Relaxed structures: F-43m CdS(100) on Pca21 PtGeSe(010)

2 cells of CdS(100) on 1 of PtGeSe(010), with [001] along [001]; the film is strained by +3.0% and +2.5% in the plane and −4.6% along its normal. The learned potential PET-MAD placed the film on the substrate, for up to three pairs of terminations. DFT then relaxed up to 6 Å on each side of the interface, with the rest of the substrate held and the rest of the film rigid, and the same atoms of each slab alone.

The strained slab of F-43m CdS(100) alone (16 Cd and 16 S atoms), relaxed in r2SCAN+rVV10:
32
Lattice="6.0099 0 0 0 6.0374 0 0 0 33.6" pbc="T T F"
Cd 5.109 4.433 6.819
S 3.467 0.048 6.972
S 0.75 2.783 6.967
Cd 5.115 1.417 8.392
Cd 2.107 4.433 8.397
S 3.621 2.935 9.819
S 0.598 5.938 9.82
Cd 2.109 1.418 11.205
Cd 5.114 4.436 11.205
S 0.607 2.927 12.603
S 3.612 5.946 12.603
Cd 5.114 1.418 14.001
Cd 2.109 4.436 14.001
S 3.612 2.927 15.399
S 0.607 5.946 15.399
Cd 2.109 1.418 16.797
Cd 5.114 4.436 16.797
S 0.607 2.927 18.196
S 3.612 5.946 18.196
Cd 5.114 1.418 19.594
Cd 2.109 4.436 19.594
S 3.612 2.927 20.992
S 0.607 5.946 20.992
Cd 2.109 1.418 22.39
Cd 5.114 4.436 22.39
S 0.618 2.921 23.776
S 3.604 5.956 23.774
Cd 5.113 1.422 25.196
Cd 2.107 4.446 25.201
S 3.764 3.084 26.616
S 0.471 5.819 26.624
Cd 2.121 1.431 26.781

The interface (16 Cd, 16 Ge, 16 Pt, 16 S and 16 Se atoms), relaxed in r2SCAN+rVV10:
80
Lattice="6.0099 0 0 0 6.0374 0 0 0 60.48" pbc="T T F"
Se 0.707 3.715 6.988
Se 3.711 5.343 6.99
Pt 2.983 3.028 7.867
Pt 5.991 6.031 7.865
Ge 2.283 0.704 8.402
Ge 5.288 2.317 8.401
Ge 2.249 3.743 10.046
Ge 5.253 5.313 10.043
Pt 6.002 3.059 10.7
Pt 2.996 5.999 10.7
Se 0.676 0.713 11.444
Se 3.685 2.306 11.446
Se 0.693 3.721 13.122
Se 3.698 5.335 13.122
Pt 0.022 0.053 13.873
Pt 3.027 2.965 13.873
Ge 2.297 0.715 14.574
Ge 5.302 2.304 14.574
Ge 2.297 3.734 16.099
Ge 5.302 5.322 16.099
Pt 0.022 3.072 16.8
Pt 3.027 5.984 16.8
Se 0.693 0.702 17.551
Se 3.698 2.316 17.551
Se 0.693 3.721 19.214
Se 3.698 5.335 19.214
Pt 0.022 0.053 19.966
Pt 3.027 2.965 19.966
Ge 2.297 0.715 20.667
Ge 5.302 2.304 20.667
Ge 2.297 3.734 22.191
Ge 5.302 5.322 22.191
Pt 0.022 3.072 22.892
Pt 3.027 5.984 22.892
Se 0.693 0.702 23.644
Se 3.698 2.316 23.644
Se 0.691 3.731 25.323
Se 3.688 5.337 25.304
Pt 0.024 0.051 26.072
Pt 3.001 2.97 26.061
Ge 5.257 2.28 26.692
Ge 2.297 0.706 26.784
Ge 2.301 3.695 28.325
Ge 5.312 5.304 28.319
Pt 0.007 3.01 28.903
Pt 3.036 5.949 28.971
Se 3.727 2.243 29.71
Se 0.737 0.692 29.795
S 3.576 5.348 31.279
Cd 5.8 5.945 32.239
Cd 3.132 3.139 32.296
S 4.4 1.56 33.749
S 1.271 4.479 33.657
Cd 2.758 0.044 35.034
Cd 5.806 3.101 35.161
S 1.282 1.569 36.494
S 4.287 4.587 36.494
Cd 5.789 0.059 37.892
Cd 2.784 3.078 37.892
S 4.287 1.569 39.29
S 1.282 4.587 39.29
Cd 2.784 0.059 40.688
Cd 5.789 3.078 40.688
S 1.282 1.569 42.086
S 4.287 4.587 42.086
Cd 5.789 0.059 43.485
Cd 2.784 3.078 43.485
S 4.287 1.569 44.883
S 1.282 4.587 44.883
Cd 2.784 0.059 46.281
Cd 5.789 3.078 46.281
S 1.282 1.569 47.679
S 4.287 4.587 47.679
Cd 5.771 0.043 49.073
Cd 2.793 3.098 49.061
S 4.288 1.585 50.47
S 1.296 4.597 50.478
Cd 2.454 0.436 51.8
Cd 0.148 2.751 51.793
S 1.21 1.506 53.525

The strained slab of F-43m CdS(100) alone (16 Cd and 16 S atoms), relaxed in r2SCAN+rVV10:
32
Lattice="6.0099 0 0 0 6.0374 0 0 0 36" pbc="T T F"
S 4.311 4.575 6.557
Cd 3.124 3.453 8.291
Cd 5.427 5.766 8.294
S 4.277 1.586 9.613
S 1.276 4.609 9.62
Cd 2.764 0.093 11.029
Cd 5.8 3.074 11.023
S 1.278 1.586 12.412
S 4.283 4.605 12.412
Cd 5.786 0.077 13.81
Cd 2.781 3.096 13.81
S 4.283 1.586 15.208
S 1.278 4.605 15.208
Cd 2.781 0.077 16.606
Cd 5.786 3.096 16.606
S 1.278 1.586 18.004
S 4.283 4.605 18.004
Cd 5.786 0.077 19.402
Cd 2.781 3.096 19.402
S 4.283 1.586 20.801
S 1.278 4.605 20.801
Cd 2.781 0.077 22.199
Cd 5.786 3.096 22.199
S 1.278 1.586 23.597
S 4.283 4.605 23.597
Cd 5.767 0.061 24.991
Cd 2.789 3.115 24.979
S 4.284 1.602 26.388
S 1.293 4.614 26.396
Cd 2.45 0.454 27.718
Cd 0.144 2.768 27.711
S 1.206 1.524 29.443
